Relaxed surfaces of CaTbPd2P2 (P63/mmc)

Miller indices refer to the conventional cell with roughly a = 4.1 Å, c = 16.1 Å. A slab's termination, or an adsorbate's site, needn't be the most stable one. Unless it was free, the lattice is the bulk crystal's, which may come from another functional.

A (0001) slab (4 Ca, 8 P, 8 Pd and 4 Tb atoms), relaxed in r2SCAN:
24
Lattice="4.1106 0 0 0 7.1198 0 0 0 31.2677" pbc="T T F"
Ca 0 0.066 8.087
Pd 0 4.736 9.688
P 2.055 5.923 9.67
Pd 2.055 1.202 9.766
P 0 2.382 9.793
Tb 2.055 3.569 11.635
Tb 0 7.11 11.694
Pd 2.055 1.191 13.575
P 0 2.375 13.628
Pd 0 4.741 13.572
P 2.055 5.93 13.586
Ca 0 0.003 15.634
Ca 2.055 3.557 15.634
P 2.055 1.184 17.64
Pd 0 2.368 17.692
P 0 4.75 17.681
Pd 2.055 5.938 17.696
Tb 2.055 3.57 19.574
Tb 0 7.11 19.632
P 2.055 1.178 21.475
Pd 0 2.358 21.502
P 0 4.757 21.597
Pd 2.055 5.943 21.579
Ca 2.055 3.494 23.181

A (0001) slab with H added as an adsorbate (8 Ca, 1 H, 16 P, 16 Pd and 8 Tb atoms), relaxed in r2SCAN with the first 38 atoms held:
49
Lattice="4.1106 7.1198 0 -4.1106 7.1198 0 0 0 31.2677" pbc="T T F"
Ca 0 0.066 6.837
Ca 0 7.186 6.837
Pd 0 4.736 8.438
P -2.055 5.923 8.42
P 2.055 5.923 8.42
Pd 0 11.856 8.438
P 0 2.382 8.543
Pd -2.055 8.322 8.516
Pd 2.055 8.322 8.516
P 0 9.502 8.543
Tb -2.055 3.569 10.385
Tb 2.055 3.569 10.385
Tb 0 7.11 10.444
Tb 0 14.23 10.444
Pd 0 4.741 12.322
P -2.055 5.93 12.336
P 2.055 5.93 12.336
Pd -2.055 8.311 12.325
Pd 2.055 8.311 12.325
Pd 0 11.861 12.322
P 0 2.375 12.378
P 0 9.495 12.378
Ca 0 0.003 14.384
Ca 0 7.123 14.384
Ca -2.055 10.677 14.384
Ca 2.055 10.677 14.384
Pd 0 2.368 16.442
P 0 4.75 16.431
Pd -2.055 5.938 16.446
Pd 2.055 5.938 16.446
P -2.055 8.304 16.39
P 2.055 8.304 16.39
Pd 0 9.488 16.442
P 0 11.869 16.431
Tb -2.055 3.57 18.324
Tb 2.055 3.57 18.324
Tb 0 7.11 18.382
Tb 0 14.23 18.382
Pd 0 2.352 20.141
P 0.001 4.766 20.172
P -2.045 8.314 20.193
P 2.046 8.314 20.192
Pd -2.072 5.941 20.383
Pd 2.072 5.942 20.384
Pd 0.001 9.478 20.403
P -0.001 11.839 20.399
Ca -1.806 3.481 22.117
Ca 1.807 3.482 22.117
H 0 3.365 23.413

A (0001) slab with CO added as an adsorbate (1 C, 8 Ca, 1 O, 16 P, 16 Pd and 8 Tb atoms), relaxed in r2SCAN with the first 38 atoms held:
50
Lattice="4.1106 7.1198 0 -4.1106 7.1198 0 0 0 31.2677" pbc="T T F"
Ca 0 0.066 6.837
Ca 0 7.186 6.837
Pd 0 4.736 8.438
P -2.055 5.923 8.42
P 2.055 5.923 8.42
Pd 0 11.856 8.438
P 0 2.382 8.543
Pd -2.055 8.322 8.516
Pd 2.055 8.322 8.516
P 0 9.502 8.543
Tb -2.055 3.569 10.385
Tb 2.055 3.569 10.385
Tb 0 7.11 10.444
Tb 0 14.23 10.444
Pd 0 4.741 12.322
P -2.055 5.93 12.336
P 2.055 5.93 12.336
Pd -2.055 8.311 12.325
Pd 2.055 8.311 12.325
Pd 0 11.861 12.322
P 0 2.375 12.378
P 0 9.495 12.378
Ca 0 0.003 14.384
Ca 0 7.123 14.384
Ca -2.055 10.677 14.384
Ca 2.055 10.677 14.384
Pd 0 2.368 16.442
P 0 4.75 16.431
Pd -2.055 5.938 16.446
Pd 2.055 5.938 16.446
P -2.055 8.304 16.39
P 2.055 8.304 16.39
Pd 0 9.488 16.442
P 0 11.869 16.431
Tb -2.055 3.57 18.324
Tb 2.055 3.57 18.324
Tb 0 7.11 18.382
Tb 0 14.23 18.382
P -2.044 8.306 20.103
P 2.052 8.314 20.084
P 0.003 4.688 20.257
Pd 2.034 5.943 20.344
Pd 0 9.485 20.271
P 0.015 11.886 20.281
Pd -2.019 5.943 20.364
Pd 0.013 2.266 20.697
Ca 1.973 10.637 22.025
Ca -1.946 10.679 22.019
C -0.114 2.351 22.811
O 0.849 2.335 23.531

A (0001) slab with CO added as an adsorbate (1 C, 8 Ca, 1 O, 16 P, 16 Pd and 8 Tb atoms), relaxed in r2SCAN with the first 38 atoms held:
50
Lattice="4.1106 7.1198 0 -4.1106 7.1198 0 0 0 31.2677" pbc="T T F"
Ca 0 0.066 6.837
Ca 0 7.186 6.837
Pd 0 4.736 8.438
P -2.055 5.923 8.42
P 2.055 5.923 8.42
Pd 0 11.856 8.438
P 0 2.382 8.543
Pd -2.055 8.322 8.516
Pd 2.055 8.322 8.516
P 0 9.502 8.543
Tb -2.055 3.569 10.385
Tb 2.055 3.569 10.385
Tb 0 7.11 10.444
Tb 0 14.23 10.444
Pd 0 4.741 12.322
P -2.055 5.93 12.336
P 2.055 5.93 12.336
Pd -2.055 8.311 12.325
Pd 2.055 8.311 12.325
Pd 0 11.861 12.322
P 0 2.375 12.378
P 0 9.495 12.378
Ca 0 0.003 14.384
Ca 0 7.123 14.384
Ca -2.055 10.677 14.384
Ca 2.055 10.677 14.384
Pd 0 2.368 16.442
P 0 4.75 16.431
Pd -2.055 5.938 16.446
Pd 2.055 5.938 16.446
P -2.055 8.304 16.39
P 2.055 8.304 16.39
Pd 0 9.488 16.442
P 0 11.869 16.431
Tb -2.055 3.57 18.324
Tb 2.055 3.57 18.324
Tb 0 7.11 18.382
Tb 0 14.23 18.382
Pd 0.001 2.35 20.239
P -2.055 8.301 20.187
P 2.053 8.304 20.176
P 0.002 4.737 20.34
Pd -0.002 9.478 20.285
P 0.001 11.869 20.321
Pd -2.04 5.936 20.351
Pd 2.042 5.939 20.354
Ca -2.068 10.619 22.021
Ca 2.075 10.608 22.009
C 0.15 3.593 23.656
O -0.895 3.605 24.193

A (0001) slab with CO added as an adsorbate (1 C, 8 Ca, 1 O, 16 P, 16 Pd and 8 Tb atoms), relaxed in r2SCAN with the first 38 atoms held:
50
Lattice="4.1106 7.1198 0 -4.1106 7.1198 0 0 0 31.2677" pbc="T T F"
Ca 0 0.066 6.837
Ca 0 7.186 6.837
Pd 0 4.736 8.438
P -2.055 5.923 8.42
P 2.055 5.923 8.42
Pd 0 11.856 8.438
P 0 2.382 8.543
Pd -2.055 8.322 8.516
Pd 2.055 8.322 8.516
P 0 9.502 8.543
Tb -2.055 3.569 10.385
Tb 2.055 3.569 10.385
Tb 0 7.11 10.444
Tb 0 14.23 10.444
Pd 0 4.741 12.322
P -2.055 5.93 12.336
P 2.055 5.93 12.336
Pd -2.055 8.311 12.325
Pd 2.055 8.311 12.325
Pd 0 11.861 12.322
P 0 2.375 12.378
P 0 9.495 12.378
Ca 0 0.003 14.384
Ca 0 7.123 14.384
Ca -2.055 10.677 14.384
Ca 2.055 10.677 14.384
Pd 0 2.368 16.442
P 0 4.75 16.431
Pd -2.055 5.938 16.446
Pd 2.055 5.938 16.446
P -2.055 8.304 16.39
P 2.055 8.304 16.39
Pd 0 9.488 16.442
P 0 11.869 16.431
Tb -2.055 3.57 18.324
Tb 2.055 3.57 18.324
Tb 0 7.11 18.382
Tb 0 14.23 18.382
P -2.056 8.345 20.085
P 2.056 8.301 20.185
Pd -0.016 2.36 20.305
P -0.007 4.749 20.262
Pd 0.015 9.478 20.306
P 0.006 11.868 20.259
Pd 2.055 5.941 20.364
Pd -2.056 6.012 20.639
Ca -2.055 10.6 21.924
Ca 2.054 10.625 22.009
C -2.063 5.929 22.81
O -2.065 6.896 23.457

A (0001) slab with CO added as an adsorbate (1 C, 8 Ca, 1 O, 16 P, 16 Pd and 8 Tb atoms), relaxed in r2SCAN with the first 38 atoms held:
50
Lattice="4.1106 7.1198 0 -4.1106 7.1198 0 0 0 31.2677" pbc="T T F"
Ca 0 0.066 6.837
Ca 0 7.186 6.837
Pd 0 4.736 8.438
P -2.055 5.923 8.42
P 2.055 5.923 8.42
Pd 0 11.856 8.438
P 0 2.382 8.543
Pd -2.055 8.322 8.516
Pd 2.055 8.322 8.516
P 0 9.502 8.543
Tb -2.055 3.569 10.385
Tb 2.055 3.569 10.385
Tb 0 7.11 10.444
Tb 0 14.23 10.444
Pd 0 4.741 12.322
P -2.055 5.93 12.336
P 2.055 5.93 12.336
Pd -2.055 8.311 12.325
Pd 2.055 8.311 12.325
Pd 0 11.861 12.322
P 0 2.375 12.378
P 0 9.495 12.378
Ca 0 0.003 14.384
Ca 0 7.123 14.384
Ca -2.055 10.677 14.384
Ca 2.055 10.677 14.384
Pd 0 2.368 16.442
P 0 4.75 16.431
Pd -2.055 5.938 16.446
Pd 2.055 5.938 16.446
P -2.055 8.304 16.39
P 2.055 8.304 16.39
Pd 0 9.488 16.442
P 0 11.869 16.431
Tb -2.055 3.57 18.324
Tb 2.055 3.57 18.324
Tb 0 7.11 18.382
Tb 0 14.23 18.382
P -2.055 8.362 19.917
P 2.055 8.276 20.195
Pd -0.029 2.367 20.255
P -0.014 4.762 20.324
Pd 0.029 9.487 20.253
P 0.012 11.882 20.32
Pd 2.055 5.919 20.411
Pd -2.06 6.166 20.916
Ca -2.055 10.396 21.959
Ca 2.053 10.623 21.97
C -2.054 7.092 22.614
O -2.054 8.109 23.223

A (0001) slab (8 Ca, 16 P, 16 Pd and 8 Tb atoms), relaxed in r2SCAN with the first 38 atoms held:
48
Lattice="4.1106 7.1198 0 -4.1106 7.1198 0 0 0 31.2677" pbc="T T F"
Ca 0 0.066 6.837
Ca 0 7.186 6.837
Pd 0 4.736 8.438
P -2.055 5.923 8.42
P 2.055 5.923 8.42
Pd 0 11.856 8.438
P 0 2.382 8.543
Pd -2.055 8.322 8.516
Pd 2.055 8.322 8.516
P 0 9.502 8.543
Tb -2.055 3.569 10.385
Tb 2.055 3.569 10.385
Tb 0 7.11 10.444
Tb 0 14.23 10.444
Pd 0 4.741 12.322
P -2.055 5.93 12.336
P 2.055 5.93 12.336
Pd -2.055 8.311 12.325
Pd 2.055 8.311 12.325
Pd 0 11.861 12.322
P 0 2.375 12.378
P 0 9.495 12.378
Ca 0 0.003 14.384
Ca 0 7.123 14.384
Ca -2.055 10.677 14.384
Ca 2.055 10.677 14.384
Pd 0 2.368 16.442
P 0 4.75 16.431
Pd -2.055 5.938 16.446
Pd 2.055 5.938 16.446
P -2.055 8.304 16.39
P 2.055 8.304 16.39
Pd 0 9.488 16.442
P 0 11.869 16.431
Tb -2.055 3.57 18.324
Tb 2.055 3.57 18.324
Tb 0 7.11 18.382
Tb 0 14.23 18.382
P -2.055 8.298 20.198
P 2.055 8.298 20.197
Pd 0 2.358 20.266
P 0 4.756 20.342
Pd -2.055 5.943 20.339
Pd 2.055 5.943 20.34
Pd 0 9.478 20.265
P 0 11.876 20.343
Ca -2.055 10.613 21.929
Ca 2.055 10.613 21.929

A (0001) slab (2 Ca, 4 P, 4 Pd and 2 Tb atoms), relaxed in r2SCAN with the first 6 atoms held:
12
Lattice="4.1106 0 0 -2.0553 3.5599 0 0 0 29.2411" pbc="T T F"
Pd 0 2.373 11.547
P 2.055 1.187 11.581
Ca 0 0 13.607
P 0 2.373 15.634
Pd 2.055 1.187 15.668
Tb 0 0 17.579
Pd 0 2.373 7.563
P 2.055 1.187 7.845
Tb 0 0 9.544
Pd 2.055 1.187 19.499
P 0 2.373 19.573
Ca 0 0 21.314

A (10-14) slab (8 Ca, 16 P, 16 Pd and 8 Tb atoms), relaxed in r2SCAN:
48
Lattice="4.1106 0 0 0 21.3351 0 0 0 24.3159" pbc="T T F"
Pd 2.055 19.971 7.649
P 2.055 9.429 7.846
Pd 0 14.847 7.818
P 0 4.362 7.952
Ca 0 1.148 8.292
Tb 2.055 6.421 8.336
Ca 0 11.666 8.265
Pd 0 8.636 8.518
Tb 2.055 17.083 8.453
P 0 19.365 8.477
Pd 2.055 3.421 8.563
P 2.055 14.197 8.611
Pd 0 17.88 10.341
P 2.055 1.886 10.376
P 0 7.22 10.408
Pd 2.055 12.625 10.365
Ca 2.055 9.471 10.836
Tb 0 14.817 10.845
Ca 2.055 20.153 10.775
Tb 0 4.107 10.854
Pd 0 1.107 11.304
Pd 2.055 6.329 11.25
P 0 11.819 11.32
P 2.055 17.06 11.304
P 2.055 4.715 12.996
Pd 2.055 15.427 13.011
P 0 20.809 13.012
Pd 0 10.205 13.066
Tb 2.055 1.717 13.471
Ca 0 7.064 13.48
Tb 2.055 12.427 13.462
Ca 0 17.716 13.541
P 2.055 9.314 13.908
P 0 14.648 13.94
Pd 0 3.91 13.951
Pd 2.055 19.99 13.975
P 0 2.338 15.705
Pd 2.055 7.898 15.798
Pd 0 13.114 15.753
P 2.055 18.504 15.839
Tb 0 20.786 15.863
Tb 0 10.113 15.98
Ca 2.055 15.387 16.024
Ca 2.055 4.868 16.051
P 2.055 12.172 16.364
Pd 2.055 1.687 16.498
P 0 7.105 16.47
Pd 0 17.898 16.667

A (11-28) slab (16 Ca, 32 P, 32 Pd and 16 Tb atoms), relaxed in r2SCAN:
96
Lattice="7.1198 0 0 0 22.8643 0 0 0 25.4842" pbc="T T F"
Pd 4.773 9.391 7.728
Pd 2.347 20.823 7.728
P 2.505 9.75 7.792
P 4.615 21.182 7.792
Ca 3.663 1.056 7.885
P 2.379 4.222 7.86
Ca 3.457 12.488 7.885
P 4.741 15.654 7.86
Pd 4.688 3.9 7.956
Tb 3.446 6.785 8.012
Pd 2.431 15.332 7.956
Tb 3.674 18.218 8.012
Pd 1.254 2.495 9.017
Pd 1.189 8.182 8.972
Pd 5.866 13.927 9.017
Pd 5.931 19.614 8.972
P 5.985 7.976 9.094
P 1.135 19.409 9.094
P 6.035 2.491 9.245
Ca 0.058 10.991 9.196
P 1.085 13.923 9.245
Ca 7.062 22.423 9.196
Tb 0.051 5.259 9.27
Tb 7.069 16.692 9.27
P 2.337 1.058 10.604
Pd 4.74 1.066 10.642
Tb 3.531 3.864 10.638
Pd 4.734 6.658 10.59
Ca 3.59 9.587 10.596
Pd 2.38 12.498 10.642
P 4.783 12.49 10.604
Tb 3.589 15.296 10.638
Pd 2.386 18.09 10.59
Ca 3.53 21.019 10.596
P 2.33 6.792 10.653
P 4.79 18.224 10.653
Tb 0.007 2.383 12.017
Pd 1.162 5.209 11.989
P 5.892 5.163 12.022
Ca 0.002 8.102 11.997
Pd 5.957 11.031 12.04
Tb 7.113 13.815 12.017
P 1.228 16.596 12.022
Pd 5.958 16.641 11.989
Ca 7.118 19.535 11.997
Pd 1.162 22.463 12.04
P 1.219 10.98 12.072
P 5.901 22.412 12.072
P 2.341 3.709 13.412
Pd 4.722 3.658 13.444
Pd 2.397 15.09 13.444
P 4.779 15.141 13.412
Tb 3.567 0.874 13.467
Ca 3.558 6.587 13.487
Pd 2.398 9.481 13.495
P 4.788 9.526 13.462
Tb 3.553 12.306 13.467
Ca 3.562 18.019 13.487
Pd 4.722 20.913 13.495
P 2.332 20.958 13.462
Pd 1.18 2.191 14.842
P 1.23 7.897 14.832
Tb 0.029 10.825 14.846
Pd 5.94 13.623 14.842
P 5.89 19.329 14.832
Tb 7.091 22.257 14.846
P 5.897 2.199 14.88
Ca 7.09 5.102 14.888
Pd 5.946 8.031 14.895
P 1.223 13.631 14.88
Ca 0.03 16.535 14.888
Pd 1.174 19.463 14.895
P 2.475 0.766 16.239
Tb 3.509 9.43 16.214
P 4.645 12.198 16.239
Tb 3.611 20.862 16.214
Ca 3.502 3.698 16.288
Ca 3.618 15.13 16.288
P 4.695 6.713 16.39
P 2.425 18.145 16.39
Pd 4.814 0.762 16.467
Pd 2.371 6.508 16.512
Pd 2.306 12.194 16.467
Pd 4.748 17.94 16.512
Tb 0.114 7.904 17.472
Pd 5.991 10.79 17.528
Tb 7.006 19.336 17.472
Pd 1.128 22.222 17.528
Ca 0.103 2.201 17.599
P 1.181 10.468 17.624
Ca 7.017 13.633 17.599
P 5.939 21.9 17.624
P 1.055 4.939 17.692
P 6.064 16.372 17.692
Pd 5.906 5.298 17.757
Pd 1.213 16.73 17.757

A (10-13) slab (8 Ca, 16 P, 16 Pd and 8 Tb atoms), relaxed in r2SCAN with the first 17 atoms held:
48
Lattice="4.1106 0 0 2.0553 19.1436 0 0 0 27.3799" pbc="T T F"
P 4.111 17.515 11.61
P 2.055 7.613 12.103
Tb 4.111 9.889 12.203
Pd 2.055 12.138 12.285
Pd 4.111 2.235 12.777
Ca 2.055 4.607 12.942
Pd 4.111 6.979 13.107
Pd 4.111 16.22 13.599
Tb 2.055 18.468 13.681
P 2.055 1.601 13.781
P 2.055 10.842 14.273
Ca 4.111 13.186 14.419
P 2.055 15.53 14.565
P 4.111 5.627 15.057
Tb 2.055 7.903 15.158
Pd 4.111 10.152 15.239
Pd 2.055 0.249 15.732
Pd 2.055 1.015 7.917
P 2.055 14.674 8.477
Ca 4.111 17.041 8.532
P 4.111 0.152 8.593
P 4.111 9.7 9.315
Pd 4.111 14.022 9.255
Tb 2.055 11.795 9.388
Pd 2.055 3.993 9.824
Ca 4.111 6.572 10.135
Pd 2.055 8.861 10.067
Pd 2.055 18.18 10.629
Tb 2.055 1.26 10.712
P 4.111 3.706 10.885
P 4.111 12.893 11.334
Ca 2.055 15.185 11.441
Ca 4.111 2.619 15.907
Pd 2.055 4.913 16.086
Pd 2.055 14.217 16.545
Tb 4.111 16.495 16.59
P 2.055 18.761 16.711
P 4.111 8.832 17.253
Ca 2.055 11.229 17.281
P 4.111 13.422 17.672
Tb 4.111 5.98 17.855
Pd 2.055 8.259 18.133
P 2.055 3.766 18.169
Ca 2.055 0.693 18.691
Pd 2.055 17.581 18.745
Pd 4.111 3.169 18.998
Tb 2.055 14.801 19.245
P 4.111 16.736 19.533
